Relaxed surfaces of TiAsTe (Immm)

Miller indices refer to the conventional cell with roughly a = 3.6 Å, b = 5.2 Å, c = 12.8 Å. A slab's termination, or an adsorbate's site, needn't be the most stable one. Unless it was free, the lattice is the bulk crystal's, which may come from another functional.

A (001) slab (8 As, 8 Te and 8 Ti atoms), relaxed in r2SCAN:
24
Lattice="5.2664 0 0 0 7.1939 0 0 0 28.5634" pbc="T T F"
Te 0.767 1.78 7.526
Te 3.947 5.377 8.276
Ti 0.181 0.133 9.533
Ti 0.2 3.459 9.529
As 4.007 1.794 10.921
As 1.386 5.397 10.947
As 1.405 1.792 11.138
As 3.948 5.399 11.125
Ti 0.053 3.613 12.506
Ti 0.063 7.178 12.529
Te 2.685 3.611 13.725
Te 2.692 7.171 13.741
Te 0.058 1.815 14.728
Te 0.052 5.374 14.744
Ti 2.696 1.807 15.94
Ti 2.686 5.373 15.964
As 4.039 0 17.331
As 1.315 3.587 17.344
As 4.019 3.589 17.522
As 1.374 7.193 17.549
Ti 2.815 1.657 18.937
Ti 2.832 5.525 18.94
Te 1.314 3.605 20.193
Te 3.4 0.008 20.943

A (001) slab with Cl added as an adsorbate (16 As, 1 Cl, 16 Te and 16 Ti atoms), relaxed in r2SCAN with the first 24 atoms held:
49
Lattice="5.2664 7.1939 0 -5.2664 7.1939 0 0 0 28.5634" pbc="T T F"
Te 0.767 1.78 6.276
Te 0.767 8.974 6.276
Te -1.32 5.377 7.026
Te -1.32 12.571 7.026
Ti 0.2 3.459 8.279
Ti -5.085 7.327 8.283
Ti 0.181 7.327 8.283
Ti 0.2 10.653 8.279
As -1.259 1.794 9.671
As -3.88 5.397 9.697
As 1.386 5.397 9.697
As -1.259 8.988 9.671
As -1.318 5.399 9.875
As 3.948 5.399 9.875
As -3.861 8.985 9.888
As 1.405 8.985 9.888
Ti 0.053 3.613 11.256
Ti -5.203 7.178 11.279
Ti 0.063 7.178 11.279
Ti 0.053 10.807 11.256
Te -2.581 3.611 12.475
Te -2.575 7.171 12.491
Te 2.692 7.171 12.491
Te -2.581 10.805 12.475
Te 0.069 1.796 13.487
Te 0.045 5.411 13.494
Te 0.073 9.035 13.49
Te 0.05 12.547 13.496
Ti -2.564 5.373 14.738
Ti 2.645 5.364 14.68
Ti -2.573 8.998 14.675
Ti 2.745 8.998 14.742
As 1.312 3.593 16.11
As 4.04 7.087 16.112
As -1.239 7.305 16.124
As -1.238 3.669 16.241
As -3.867 7.051 16.19
As 1.406 7.275 16.184
As 1.268 10.774 16.187
As -1.341 10.722 16.382
Ti 2.626 5.469 17.552
Ti -2.984 8.847 17.65
Ti 2.968 8.819 17.689
Ti -2.098 5.72 17.873
Cl -0.059 1.675 18.702
Te 1.477 10.909 18.864
Te 0.406 5.144 19.059
Te 2.402 7.014 19.834
Te -2.095 7.653 19.801

A (001) slab with Cl added as an adsorbate (16 As, 1 Cl, 16 Te and 16 Ti atoms), relaxed in r2SCAN with the first 24 atoms held:
49
Lattice="5.2664 7.1939 0 -5.2664 7.1939 0 0 0 28.5634" pbc="T T F"
Te 0.767 1.78 6.276
Te 0.767 8.974 6.276
Te -1.32 5.377 7.026
Te -1.32 12.571 7.026
Ti 0.2 3.459 8.279
Ti -5.085 7.327 8.283
Ti 0.181 7.327 8.283
Ti 0.2 10.653 8.279
As -1.259 1.794 9.671
As -3.88 5.397 9.697
As 1.386 5.397 9.697
As -1.259 8.988 9.671
As -1.318 5.399 9.875
As 3.948 5.399 9.875
As -3.861 8.985 9.888
As 1.405 8.985 9.888
Ti 0.053 3.613 11.256
Ti -5.203 7.178 11.279
Ti 0.063 7.178 11.279
Ti 0.053 10.807 11.256
Te -2.581 3.611 12.475
Te -2.575 7.171 12.491
Te 2.692 7.171 12.491
Te -2.581 10.805 12.475
Te 0.073 1.828 13.478
Te 0.058 5.395 13.503
Te 0.054 8.971 13.485
Te 0.052 12.575 13.498
Ti -2.582 5.372 14.679
Ti 2.697 5.437 14.731
Ti -2.537 8.958 14.737
Ti 2.677 8.998 14.661
As 4.063 7.28 16.062
As -1.29 3.591 16.159
As 1.313 3.585 16.151
As -3.862 7.184 16.15
As -1.262 10.786 16.236
As 1.343 10.755 16.195
As -1.239 7.09 16.295
As 1.421 7.207 16.352
Ti 2.976 5.539 17.599
Ti -2.719 5.256 17.673
Ti 2.816 9.069 17.679
Ti -2.463 8.793 17.816
Te 1.313 3.838 18.857
Cl -0.62 8.826 19.143
Te -3.728 7.143 19.643
Te 3.897 7.134 19.637
Te -2.589 3.602 19.757

A (001) slab (16 As, 16 Te and 16 Ti atoms), relaxed in r2SCAN with the first 24 atoms held:
48
Lattice="5.2664 7.1939 0 -5.2664 7.1939 0 0 0 28.5634" pbc="T T F"
Te 0.767 1.78 6.276
Te 0.767 8.974 6.276
Te -1.32 5.377 7.026
Te -1.32 12.571 7.026
Ti 0.2 3.459 8.279
Ti -5.085 7.327 8.283
Ti 0.181 7.327 8.283
Ti 0.2 10.653 8.279
As -1.259 1.794 9.671
As -3.88 5.397 9.697
As 1.386 5.397 9.697
As -1.259 8.988 9.671
As -1.318 5.399 9.875
As 3.948 5.399 9.875
As -3.861 8.985 9.888
As 1.405 8.985 9.888
Ti 0.053 3.613 11.256
Ti -5.203 7.178 11.279
Ti 0.063 7.178 11.279
Ti 0.053 10.807 11.256
Te -2.581 3.611 12.475
Te -2.575 7.171 12.491
Te 2.692 7.171 12.491
Te -2.581 10.805 12.475
Te 0.071 1.807 13.502
Te 0.055 5.395 13.49
Te 0.06 9.032 13.488
Te 0.052 12.558 13.499
Ti 2.663 5.357 14.702
Ti -2.571 8.977 14.653
Ti 2.71 9.006 14.676
Ti -2.548 5.384 14.765
As 4.011 7.15 16.032
As -1.201 7.261 16.137
As -1.217 3.58 16.229
As 1.345 3.576 16.176
As -3.874 7.124 16.208
As 1.388 7.275 16.231
As 1.277 10.793 16.155
As -1.311 10.84 16.402
Ti -2.663 8.856 17.553
Ti 2.916 8.867 17.646
Ti 2.611 5.595 17.716
Ti -2.189 5.616 17.862
Te 0.278 5.087 18.941
Te 1.408 10.81 18.874
Te 3.729 7.23 19.56
Te -2.41 7.544 19.794
